Relaxed structures from a DFT study of these cases:
- an O vacancy with added N near the interface of amorphous HfO2 on monolayer WSe2
- an O vacancy near the interface of amorphous HfO2 on monolayer WSe2

They can include metastable forms and reference structures, such as a clean host or a free molecule. Learned potentials proposed many of the starting structures, and made any amorphous part.

A periodic cell (H8Hf50NO103Se32W16, charge +1), relaxed in HSE06+D3(BJ):
210
Lattice="13.1978 0 0 0 11.4296 0 0 0 20.1295" pbc="T T T"
Se 8.649 0.656 1.529
Se 6.964 3.507 1.525
Se 10.313 3.502 1.545
Se 8.637 6.386 1.524
Se 6.995 9.253 1.55
Se 2 0.644 1.608
Se 5.302 0.679 1.587
Se 11.943 0.658 1.576
Se 0.372 3.509 1.581
Se 3.635 3.483 1.596
Se 2.01 6.375 1.608
Se 5.275 6.367 1.553
Se 11.955 6.356 1.583
Se 0.377 9.228 1.588
Se 10.305 9.239 1.557
Se 3.63 9.268 1.6
W 5.325 2.586 3.22
W 8.637 2.565 3.172
W 11.922 2.557 3.232
W 0.365 5.405 3.246
W 3.651 5.403 3.222
W 6.977 5.422 3.159
W 10.28 5.412 3.189
W 5.316 8.302 3.176
W 8.64 8.289 3.185
W 11.926 8.267 3.227
W 10.28 11.14 3.211
W 6.997 11.158 3.194
W 1.998 2.545 3.252
W 2.021 8.286 3.251
W 0.365 11.124 3.257
W 3.665 11.146 3.257
Se 8.634 0.68 4.846
Se 7.012 3.537 4.819
Se 5.332 6.386 4.795
Se 8.618 6.371 4.814
Se 6.98 9.239 4.83
Se 2.012 0.646 4.917
Se 5.362 0.686 4.879
Se 11.904 0.657 4.892
Se 0.351 3.51 4.902
Se 3.652 3.506 4.873
Se 10.253 3.52 4.853
Se 2.008 6.367 4.877
Se 11.898 6.362 4.883
Se 0.361 9.216 4.906
Se 3.697 9.226 4.881
Se 10.268 9.232 4.866
H 2.917 5.729 6.947
H 5.816 6.682 7.005
O 5.342 3.473 7.239
H 8.457 7.021 7.28
H 0.289 0.316 7.545
O 3.467 6.003 7.689
O 0.937 2.109 7.802
O 11.101 2.48 7.833
O 0.025 10.843 7.768
O 6.082 6.352 7.872
O 3.184 9.285 7.946
Hf 5.84 1.743 8.024
O 8.399 7.674 7.987
O 8.792 0.279 8.054
N 7.905 1.43 8.127
O 3.962 0.924 8.199
O 13.17 5.118 8.457
O 1.029 7.813 8.514
Hf 12.739 3.26 8.61
Hf 4.961 4.729 8.701
O 11.858 8.627 8.912
O 10.72 6.286 9.027
Hf 2.999 7.587 8.951
O 5.964 11.2 9.037
Hf 2.401 1.872 9.07
Hf 9.739 1.935 9.082
Hf 0.473 9.706 9.246
O 3.217 3.726 9.267
Hf 9.976 8.126 9.321
Hf 4.043 10.445 9.262
O 5.085 8.514 9.446
Hf 12.772 6.741 9.524
Hf 6.824 7.479 9.467
O 8.82 3.764 9.574
O 5.816 2.922 9.661
O 2.061 11.335 9.66
Hf 7.758 11.219 9.809
O 8.19 9.185 9.863
O 10.29 0.186 10.119
O 6.405 5.514 10.138
O 3.942 6.033 10.209
O 0.87 2.967 10.266
O 11.425 3.343 10.377
O 2.336 9.048 10.415
Hf 10.014 5.088 10.606
O 1.502 6.32 10.62
O 8.85 6.929 10.735
O 8.225 1.45 10.908
O 13.07 10.909 10.94
Hf 7.298 3.336 10.964
Hf 2.356 4.538 10.961
O 3.081 1.722 11.134
O 13.107 8.227 11.113
O 10.46 8.934 11.235
O 11.68 6.065 11.358
O 4.259 10.721 11.387
O 6.441 7.798 11.61
O 7.112 10.447 11.701
Hf 11.181 10.959 11.696
Hf 1.815 11.326 11.755
Hf 5.193 6.072 11.865
Hf 12.794 2.857 11.953
Hf 1.743 7.905 12.013
O 8.913 4.288 12.096
Hf 8.444 8.698 12.089
O 6.336 1.959 12.359
O 0.948 4.36 12.449
O 3.763 4.657 12.37
O 3.804 7.822 12.41
Hf 4.46 1.267 12.475
O 6.384 4.498 12.456
O 11.347 1.398 12.57
Hf 11.713 7.656 12.64
Hf 5.289 9.35 12.581
O 0.827 1.401 12.755
O 9.377 10.641 12.942
O 1.44 9.704 12.983
Hf 7.654 0.498 13.135
O 3.005 0.241 13.425
O 11.908 3.793 13.482
O 0.482 7.279 13.538
O 9.778 8.035 13.535
O 11.898 9.642 13.485
O 5.635 11.281 13.606
O 7.145 8.898 13.738
O 8.616 2.211 13.75
Hf 7.843 4.182 13.891
O 3.766 2.532 13.98
O 5.187 6.303 14.033
O 7.997 6.176 14.114
Hf 10.584 2.425 14.217
O 11.537 6.256 14.18
Hf 0.184 5.183 14.283
Hf 1.976 1.636 14.532
Hf 4.261 4.417 14.467
O 2.592 5.646 14.586
O 4.738 9.008 14.602
Hf 0.456 9.6 14.788
O 0.809 3.252 14.94
Hf 10.235 9.97 14.852
O 10.428 0.608 15.123
O 6.225 3.878 15.05
O 9.613 4.211 15.093
Hf 6.631 7.491 15.096
O 7.722 11.345 15.11
Hf 9.784 6.437 15.167
Hf 3.419 7.344 15.266
O 1.3 11.309 15.409
Hf 5.621 10.709 15.565
O 1.851 8.55 15.755
O 12.051 10.226 15.909
O 10.239 8.261 15.98
O 11.511 2.587 16.088
O 13.122 5.231 16.291
O 7.968 6.86 16.437
O 5.133 7.079 16.373
O 2.374 2.058 16.518
O 4.216 4.026 16.547
O 6.625 9.322 16.601
O 6.071 1.081 16.651
O 4.012 11.038 16.816
O 8.118 2.796 16.862
Hf 11.444 0.507 17.023
Hf 8.296 0.712 16.965
Hf 0.206 3.229 16.964
O 9.696 10.548 16.955
Hf 6.198 3.393 17.054
O 10.16 5.734 17.082
O 2.883 6.644 17.07
O 12.699 7.907 17.239
Hf 10.066 3.652 17.261
Hf 1.969 0.125 17.427
O 0.105 1.155 17.538
O 9.979 1.571 17.904
Hf 1.55 7.963 17.893
Hf 10.817 8.777 17.862
O 6.464 5.13 17.993
Hf 3.22 3.108 18.122
Hf 12.308 6.046 18.148
O 11.851 3.991 18.221
Hf 4.707 6.465 18.212
Hf 8.205 6.415 18.323
O 1.391 9.927 18.316
Hf 5.08 0.482 18.431
O 1.408 3.701 18.428
O 7.339 11.407 18.543
O 5.232 2.567 18.63
O 8.809 8.399 18.577
Hf 6.999 9.365 18.584
O 11.73 10.492 18.627
O 3.129 1.103 18.805
O 8.973 4.515 18.919
O 6.434 7.433 18.905
O 3.558 8.034 18.948
H 12.668 10.387 18.858
O 0.799 6.542 19.023
O 3.6 4.979 19.134
O 10.986 7.206 19.053
H 4.021 8.864 19.199
O 5.216 10.086 19.181
H 2.689 5.296 19.276
H 8.447 3.964 19.507

A periodic cell (H8Hf50NO103Se32W16, net moment 1 μB), relaxed in HSE06+D3(BJ):
210
Lattice="13.1978 0 0 0 11.4296 0 0 0 20.1295" pbc="T T T"
Se 6.969 3.527 1.549
Se 8.638 6.414 1.548
Se 2.008 0.665 1.626
Se 5.307 0.698 1.615
Se 8.65 0.677 1.562
Se 11.943 0.679 1.599
Se 0.374 3.528 1.591
Se 3.642 3.505 1.612
Se 10.311 3.524 1.564
Se 2.009 6.402 1.606
Se 5.28 6.394 1.573
Se 11.946 6.389 1.58
Se 0.379 9.253 1.603
Se 3.637 9.291 1.62
Se 6.997 9.278 1.577
Se 10.302 9.264 1.582
W 5.327 2.61 3.243
W 8.641 2.589 3.201
W 11.925 2.581 3.249
W 0.362 5.434 3.246
W 3.648 5.427 3.233
W 6.978 5.445 3.18
W 10.285 5.437 3.204
W 5.318 8.325 3.204
W 8.639 8.313 3.213
W 11.928 8.289 3.242
W 6.998 11.178 3.227
W 10.285 11.163 3.24
W 2.004 2.57 3.267
W 2.022 8.305 3.265
W 0.369 11.147 3.276
W 3.666 11.166 3.282
Se 7.013 3.563 4.843
Se 5.327 6.403 4.815
Se 8.623 6.389 4.835
Se 2.014 0.674 4.936
Se 5.362 0.712 4.904
Se 8.638 0.703 4.882
Se 11.914 0.684 4.914
Se 0.356 3.543 4.911
Se 3.653 3.535 4.893
Se 10.262 3.549 4.875
Se 2.005 6.385 4.889
Se 11.906 6.383 4.895
Se 0.365 9.235 4.92
Se 3.691 9.244 4.91
Se 6.981 9.258 4.862
Se 10.275 9.251 4.89
H 5.822 6.664 7.044
O 5.375 3.454 7.237
H 2.827 5.737 7.152
H 8.497 7.039 7.314
H 0.375 0.367 7.54
O 3.529 6.104 7.698
O 0.149 10.87 7.705
O 0.973 2.109 7.764
O 11.048 2.509 7.81
O 6.136 6.313 7.886
Hf 5.9 1.739 8.036
O 8.407 7.721 7.988
O 2.822 9.392 8.2
O 3.994 0.94 8.257
N 8.014 1.431 8.357
O 13.123 5.084 8.461
Hf 12.729 3.212 8.602
O 1.05 7.686 8.559
Hf 4.985 4.718 8.718
O 11.942 8.64 8.917
O 6.036 11.148 8.897
O 10.687 6.395 9.024
Hf 2.398 1.891 9.092
Hf 2.999 7.53 9.121
Hf 0.663 9.662 9.108
O 3.172 3.802 9.156
Hf 9.971 2.013 9.318
Hf 10.01 8.257 9.311
O 5.014 8.534 9.322
Hf 4.089 10.479 9.278
Hf 6.836 7.477 9.475
O 8.793 3.72 9.596
Hf 12.741 6.707 9.56
O 5.836 2.9 9.655
O 9.871 11.192 9.715
O 8.11 9.19 9.845
O 2.103 11.4 9.822
Hf 7.808 11.229 9.866
O 0.843 2.918 10.23
O 6.496 5.467 10.179
O 4.104 6.07 10.202
O 11.748 1.322 10.298
O 11.336 3.652 10.306
Hf 9.934 5.175 10.577
O 1.655 6.234 10.613
O 2.255 9.036 10.632
O 8.798 7.026 10.71
O 13.047 10.564 10.926
O 8.365 1.451 11.039
Hf 7.301 3.322 11.002
Hf 2.357 4.346 11.017
O 3.193 2.129 11.118
O 13.127 8.009 11.205
O 10.489 8.969 11.225
O 4.315 10.762 11.338
Hf 11.153 11.096 11.346
O 11.56 6.074 11.39
O 6.392 7.839 11.569
O 7.079 10.492 11.685
Hf 12.631 2.621 11.803
Hf 1.676 10.97 11.841
Hf 5.236 6.064 11.893
O 8.84 4.349 12.091
Hf 1.725 7.722 12.136
Hf 8.454 8.744 12.065
O 6.286 1.891 12.272
Hf 4.383 1.273 12.413
O 0.869 4.204 12.389
O 3.761 4.695 12.385
O 6.326 4.427 12.519
O 3.827 7.803 12.465
Hf 5.284 9.362 12.599
O 0.754 1.227 12.657
Hf 11.702 7.64 12.664
O 11.261 1.215 12.754
O 9.372 10.658 12.884
Hf 7.631 0.512 13.122
O 1.361 9.469 13.18
O 2.94 0.16 13.338
O 11.759 3.686 13.324
O 9.742 8.059 13.521
O 0.444 7.025 13.573
O 5.597 11.287 13.613
O 7.148 8.926 13.691
O 11.929 9.491 13.697
O 8.564 2.245 13.76
Hf 7.857 4.222 13.914
O 3.689 2.467 13.976
Hf 13.196 5.013 14.119
O 7.989 6.217 14.108
O 11.425 6.182 14.147
O 5.252 6.306 14.059
Hf 10.527 2.377 14.256
Hf 4.306 4.345 14.419
Hf 1.873 1.53 14.457
O 2.733 5.582 14.62
O 4.818 8.993 14.628
O 0.663 3.1 14.838
Hf 10.257 10.008 14.78
O 6.261 3.865 15.075
O 9.6 4.242 15.137
Hf 6.642 7.537 15.083
Hf 0.353 9.395 15.09
O 7.675 11.369 15.107
Hf 9.749 6.485 15.169
O 10.218 0.631 15.299
Hf 3.519 7.282 15.265
O 1.231 11.241 15.448
Hf 5.625 10.739 15.56
O 2.088 8.594 15.779
O 10.193 8.336 15.956
O 11.933 10.305 16.042
O 11.49 2.583 16.11
O 13.138 5.168 16.138
O 7.96 6.878 16.443
O 5.209 7.097 16.414
O 2.284 2.077 16.472
O 4.243 3.958 16.521
O 6.667 9.365 16.604
O 6.073 1.135 16.652
O 12.95 7.996 16.796
O 4.02 11.082 16.816
Hf 8.299 0.769 16.94
O 8.133 2.847 16.882
Hf 0.233 3.212 16.901
Hf 11.394 0.569 17.141
Hf 6.203 3.389 17.071
O 10.181 5.818 17.097
O 2.973 6.596 17.094
O 9.599 10.6 17.165
Hf 10.092 3.713 17.274
Hf 1.946 0.157 17.41
O 0.079 1.185 17.597
Hf 1.695 8.01 17.834
Hf 10.753 8.918 17.823
Hf 12.388 6.136 17.879
O 9.962 1.673 17.996
O 6.459 5.141 18.034
Hf 3.217 3.117 18.076
O 11.903 4.107 18.157
Hf 4.743 6.482 18.238
Hf 8.164 6.427 18.318
O 1.387 9.954 18.301
Hf 5.086 0.505 18.425
O 1.426 3.77 18.356
O 7.309 0.047 18.546
O 8.857 8.374 18.627
Hf 7.064 9.429 18.561
O 5.231 2.577 18.657
O 11.731 10.542 18.714
O 3.119 1.137 18.785
O 8.997 4.573 18.938
O 0.8 6.622 18.872
O 11.278 7.408 18.909
O 6.464 7.489 18.919
H 12.674 10.408 18.905
O 3.615 8.084 18.95
O 3.637 4.965 19.141
H 2.719 5.278 19.234
H 4.112 8.912 19.171
O 5.26 10.096 19.176
H 8.478 3.996 19.505

A periodic cell (H8Hf50NO103Se32W16, net moment 1 μB), relaxed in HSE06+D3(BJ):
210
Lattice="13.1978 0 0 0 11.4296 0 0 0 20.1295" pbc="T T T"
Se 6.979 3.448 1.55
Se 8.646 6.333 1.548
Se 2.015 0.583 1.625
Se 5.319 0.619 1.613
Se 8.66 0.593 1.561
Se 11.949 0.596 1.598
Se 0.381 3.449 1.592
Se 3.651 3.427 1.607
Se 10.318 3.444 1.564
Se 2.022 6.322 1.619
Se 5.293 6.314 1.574
Se 11.961 6.3 1.597
Se 0.389 9.173 1.607
Se 3.647 9.211 1.623
Se 7.007 9.197 1.576
Se 10.312 9.184 1.584
W 5.336 2.529 3.24
W 8.65 2.503 3.199
W 11.932 2.5 3.248
W 3.663 5.346 3.235
W 6.991 5.365 3.184
W 10.29 5.354 3.207
W 5.33 8.245 3.204
W 8.65 8.23 3.214
W 11.938 8.209 3.244
W 7.009 11.098 3.227
W 10.291 11.081 3.244
W 2.012 2.49 3.262
W 0.375 5.349 3.255
W 2.032 8.228 3.27
W 0.376 11.069 3.277
W 3.678 11.089 3.28
Se 7.025 3.476 4.841
Se 5.338 6.323 4.814
Se 8.632 6.311 4.841
Se 2.023 0.596 4.932
Se 5.373 0.632 4.902
Se 8.646 0.622 4.887
Se 11.918 0.604 4.916
Se 0.364 3.455 4.912
Se 3.66 3.45 4.889
Se 10.268 3.464 4.875
Se 2.018 6.305 4.889
Se 11.913 6.302 4.898
Se 0.371 9.159 4.923
Se 3.706 9.167 4.91
Se 6.993 9.178 4.864
Se 10.284 9.168 4.893
H 5.72 6.703 7.032
H 2.802 5.81 7.054
O 5.357 3.465 7.232
H 0.431 0.486 7.45
H 8.448 6.798 7.463
O 0.187 10.988 7.582
O 3.42 6.082 7.74
O 1.004 2.203 7.808
O 11.129 2.558 7.84
O 6.024 6.336 7.869
Hf 5.945 1.756 8.037
O 8.326 7.525 8.078
O 2.853 9.427 8.119
O 4.035 0.971 8.212
N 8.075 1.473 8.219
O 9.264 10.271 8.238
O 0.988 7.804 8.523
O 13.039 5.188 8.604
Hf 12.765 3.299 8.658
Hf 4.947 4.726 8.692
O 11.946 8.835 8.88
O 6.09 11.173 8.892
Hf 9.922 8.627 9.041
Hf 0.654 9.809 9.022
Hf 2.461 1.922 9.08
O 10.629 6.585 9.069
Hf 2.932 7.605 9.073
Hf 4.136 10.495 9.225
Hf 9.858 2.172 9.262
O 3.21 3.799 9.275
O 4.96 8.537 9.284
Hf 6.752 7.458 9.488
O 5.794 2.916 9.644
O 8.854 3.951 9.56
Hf 12.615 6.909 9.554
Hf 8.012 11.134 9.557
O 2.109 11.403 9.643
O 7.97 9.041 9.951
O 6.394 5.45 10.147
O 10.26 0.335 10.173
O 3.977 6.08 10.239
O 0.937 3.012 10.304
O 11.502 3.121 10.388
Hf 9.803 5.44 10.603
O 1.563 6.425 10.614
O 2.229 9.124 10.56
O 8.184 1.577 10.67
Hf 7.295 3.39 10.93
O 13.098 10.916 10.856
Hf 2.321 4.604 10.963
O 8.586 6.922 10.967
O 3.142 1.73 11.119
O 10.336 9.05 11.124
O 12.981 8.162 11.231
O 4.315 10.716 11.317
O 11.544 6.053 11.406
O 6.202 7.836 11.581
O 7.253 10.54 11.635
Hf 11.224 10.94 11.655
Hf 1.833 11.264 11.704
Hf 5.182 6.031 11.899
Hf 12.818 2.831 11.973
Hf 8.392 8.749 12.042
O 8.879 4.283 12.087
Hf 1.643 7.925 12.083
O 6.38 1.954 12.344
O 0.901 4.443 12.434
O 3.72 4.646 12.383
Hf 4.496 1.262 12.451
O 6.345 4.476 12.485
O 3.671 7.843 12.566
Hf 5.192 9.328 12.614
O 11.41 1.334 12.658
O 0.883 1.39 12.73
Hf 11.643 7.629 12.71
O 1.352 9.741 13.028
O 9.427 10.686 12.995
Hf 7.668 0.472 13.111
O 3.042 0.189 13.381
O 11.925 3.756 13.514
O 9.74 8.044 13.532
O 11.857 9.631 13.493
O 5.649 11.253 13.582
O 8.651 2.186 13.72
O 0.419 7.33 13.666
O 7.074 8.879 13.687
Hf 7.861 4.144 13.869
O 3.787 2.49 13.982
O 5.17 6.287 14.041
O 7.98 6.142 14.137
Hf 10.597 2.391 14.238
O 11.508 6.21 14.214
Hf 0.178 5.158 14.296
Hf 1.994 1.572 14.504
Hf 4.255 4.382 14.468
O 2.582 5.611 14.599
O 4.727 9.009 14.647
Hf 0.425 9.547 14.814
O 0.844 3.22 14.922
Hf 10.219 9.992 14.858
O 6.227 3.846 15.042
O 9.62 4.186 15.109
Hf 6.627 7.48 15.085
O 7.72 11.29 15.1
Hf 9.758 6.424 15.184
Hf 3.421 7.325 15.238
O 10.287 0.637 15.265
O 1.322 11.275 15.42
Hf 5.647 10.696 15.549
O 1.885 8.552 15.77
O 12.038 10.288 15.89
O 10.252 8.258 15.971
O 11.545 2.555 16.109
O 13.144 5.195 16.302
O 7.965 6.871 16.44
O 5.138 7.057 16.36
O 2.368 2.038 16.52
O 4.224 3.994 16.547
O 6.094 1.08 16.628
O 6.642 9.293 16.583
O 4.042 11.03 16.816
Hf 8.339 0.701 16.922
O 8.142 2.779 16.855
Hf 0.245 3.191 16.951
Hf 6.214 3.355 17.032
O 9.702 10.508 17.035
Hf 11.448 0.492 17.09
O 10.138 5.729 17.107
O 2.895 6.622 17.064
O 12.725 7.901 17.198
Hf 10.091 3.633 17.272
Hf 1.986 0.104 17.422
O 0.123 1.13 17.572
Hf 1.578 7.954 17.879
Hf 10.824 8.75 17.864
O 9.99 1.574 17.954
O 6.47 5.103 17.978
Hf 3.237 3.078 18.121
Hf 12.343 6.029 18.137
O 11.873 3.984 18.224
Hf 4.712 6.442 18.193
Hf 8.191 6.372 18.313
O 1.403 9.912 18.328
Hf 5.111 0.458 18.415
O 1.427 3.679 18.431
O 7.354 11.385 18.501
O 5.255 2.539 18.626
O 8.826 8.341 18.605
Hf 7.033 9.344 18.554
O 11.774 10.442 18.643
O 3.154 1.077 18.805
H 12.721 10.326 18.838
O 8.976 4.484 18.931
O 6.433 7.415 18.894
O 3.578 8.019 18.942
O 0.822 6.535 19.015
O 3.621 4.952 19.138
O 11.057 7.204 19.068
H 4.053 8.844 19.19
O 5.257 10.064 19.184
H 2.708 5.265 19.27
H 8.452 3.919 19.505

A periodic cell (H8Hf50NO103Se32W16, charge -1), relaxed in HSE06+D3(BJ):
210
Lattice="13.1978 0 0 0 11.4296 0 0 0 20.1295" pbc="T T T"
Se 6.982 3.527 1.541
Se 8.653 6.415 1.541
Se 2.023 0.668 1.625
Se 5.322 0.698 1.609
Se 8.666 0.678 1.55
Se 11.962 0.682 1.595
Se 0.394 3.529 1.589
Se 3.658 3.505 1.611
Se 10.329 3.525 1.556
Se 2.025 6.402 1.602
Se 5.294 6.394 1.567
Se 11.964 6.391 1.575
Se 0.396 9.255 1.6
Se 3.652 9.291 1.615
Se 7.012 9.278 1.57
Se 10.318 9.263 1.575
W 5.344 2.608 3.24
W 8.656 2.59 3.19
W 11.942 2.584 3.245
W 0.38 5.436 3.243
W 3.662 5.428 3.23
W 6.995 5.444 3.173
W 10.301 5.439 3.196
W 5.333 8.326 3.197
W 8.655 8.313 3.207
W 11.944 8.29 3.237
W 7.015 11.179 3.218
W 10.301 11.165 3.23
W 2.022 2.571 3.268
W 2.037 8.304 3.261
W 0.386 11.148 3.275
W 3.683 11.166 3.277
Se 7.03 3.563 4.839
Se 5.342 6.403 4.806
Se 8.638 6.389 4.828
Se 2.031 0.673 4.936
Se 5.377 0.708 4.897
Se 8.656 0.704 4.87
Se 11.927 0.685 4.91
Se 0.373 3.544 4.91
Se 3.676 3.536 4.895
Se 10.275 3.551 4.866
Se 2.022 6.386 4.889
Se 11.921 6.384 4.89
Se 0.38 9.235 4.917
Se 3.708 9.244 4.906
Se 6.997 9.26 4.855
Se 10.289 9.254 4.883
H 5.763 6.662 7.028
O 5.437 3.404 7.258
H 2.731 5.609 7.3
H 8.509 6.969 7.342
H 0.331 0.327 7.594
O 3.491 6.056 7.687
O 0.103 10.825 7.739
O 0.902 2.07 7.791
O 10.989 2.594 7.776
O 6.089 6.311 7.863
O 8.407 7.668 7.994
Hf 5.954 1.676 8.111
O 2.8 9.349 8.183
O 3.954 0.9 8.261
N 7.941 1.277 8.354
O 13.149 5.064 8.42
Hf 12.672 3.207 8.647
O 1.029 7.658 8.566
Hf 4.992 4.675 8.701
O 11.926 8.592 8.924
O 10.678 6.353 9.022
O 5.939 11.113 9.027
Hf 2.373 1.876 9.075
Hf 9.787 1.917 9.126
O 3.158 3.773 9.12
Hf 2.981 7.497 9.113
Hf 0.617 9.617 9.149
Hf 9.998 8.223 9.337
O 4.966 8.472 9.337
Hf 4.006 10.462 9.307
Hf 6.806 7.47 9.462
O 8.857 3.684 9.624
Hf 12.735 6.654 9.567
O 5.817 2.93 9.707
O 9.869 11.129 9.658
O 8.09 9.148 9.834
Hf 7.791 11.198 9.814
O 2.063 11.389 9.839
O 6.481 5.509 10.147
O 0.864 2.903 10.248
O 4.037 5.972 10.229
O 11.628 1.429 10.254
O 11.528 3.845 10.382
Hf 9.968 5.16 10.605
O 1.617 6.227 10.623
O 2.265 9.035 10.613
O 8.823 7.013 10.747
O 12.993 10.625 10.932
Hf 7.343 3.232 10.995
Hf 2.382 4.344 10.998
O 8.4 1.366 11.092
O 3.197 2.104 11.114
O 13.138 8.058 11.181
O 10.477 8.995 11.235
Hf 11.094 11.171 11.301
O 11.541 6.169 11.409
O 4.284 10.74 11.375
O 6.382 7.817 11.573
O 7.079 10.444 11.7
Hf 12.615 2.683 11.793
Hf 5.241 6.028 11.872
Hf 1.633 11.015 11.858
O 8.877 4.296 12.102
Hf 1.724 7.741 12.123
Hf 8.45 8.734 12.061
O 6.29 1.859 12.265
Hf 4.38 1.255 12.412
O 0.887 4.233 12.394
O 3.778 4.649 12.401
O 6.368 4.406 12.47
O 3.815 7.785 12.468
Hf 5.287 9.349 12.589
O 0.745 1.255 12.685
O 11.258 1.264 12.739
Hf 11.711 7.701 12.664
O 9.385 10.669 12.895
Hf 7.642 0.489 13.102
O 1.347 9.492 13.174
O 2.925 0.168 13.35
O 11.779 3.718 13.357
O 9.748 8.081 13.538
O 0.457 7.063 13.577
O 5.602 11.273 13.617
O 7.154 8.911 13.702
O 11.932 9.521 13.735
O 8.553 2.234 13.791
Hf 7.857 4.215 13.897
O 3.699 2.454 13.991
O 5.254 6.279 14.043
Hf 0.026 5.043 14.121
O 8.002 6.212 14.085
Hf 10.527 2.392 14.249
O 11.448 6.218 14.154
Hf 4.287 4.341 14.424
Hf 1.874 1.542 14.46
O 2.715 5.584 14.617
O 4.819 8.979 14.624
Hf 10.244 10.017 14.787
O 0.694 3.135 14.856
O 6.25 3.865 15.06
O 9.606 4.253 15.135
Hf 6.642 7.512 15.061
Hf 0.351 9.407 15.098
O 7.697 11.339 15.11
Hf 9.761 6.495 15.153
Hf 3.515 7.285 15.248
O 10.235 0.645 15.305
O 1.225 11.251 15.46
Hf 5.639 10.725 15.552
O 2.092 8.599 15.777
O 10.187 8.341 15.964
O 11.504 2.594 16.11
O 11.928 10.299 16.08
O 13.147 5.187 16.151
O 7.96 6.864 16.426
O 5.206 7.081 16.395
O 2.292 2.08 16.486
O 4.24 3.966 16.532
O 6.084 1.136 16.633
O 6.667 9.347 16.604
O 12.954 8.005 16.805
O 4.03 11.081 16.811
Hf 8.306 0.776 16.922
O 8.138 2.857 16.875
Hf 0.242 3.229 16.905
Hf 11.401 0.583 17.145
Hf 6.205 3.388 17.054
O 10.186 5.83 17.097
O 2.974 6.599 17.087
O 9.603 10.61 17.173
Hf 10.098 3.722 17.262
Hf 1.951 0.162 17.413
O 0.087 1.196 17.608
Hf 1.703 8.012 17.832
Hf 10.775 8.934 17.813
Hf 12.389 6.146 17.884
O 9.966 1.687 17.994
O 6.466 5.138 18.025
Hf 3.224 3.115 18.084
O 11.906 4.118 18.161
Hf 4.752 6.478 18.221
Hf 8.176 6.429 18.299
O 1.402 9.957 18.306
Hf 5.098 0.501 18.41
O 1.434 3.773 18.368
O 7.313 0.049 18.528
Hf 7.078 9.428 18.548
O 5.243 2.573 18.647
O 8.866 8.373 18.616
O 11.726 10.566 18.735
O 3.132 1.133 18.79
O 9.003 4.577 18.933
O 0.806 6.628 18.875
O 11.288 7.427 18.913
O 6.471 7.487 18.905
O 3.628 8.082 18.942
H 12.667 10.435 18.931
O 3.646 4.97 19.142
H 2.728 5.282 19.233
H 4.128 8.909 19.162
O 5.273 10.097 19.175
H 8.471 3.997 19.485
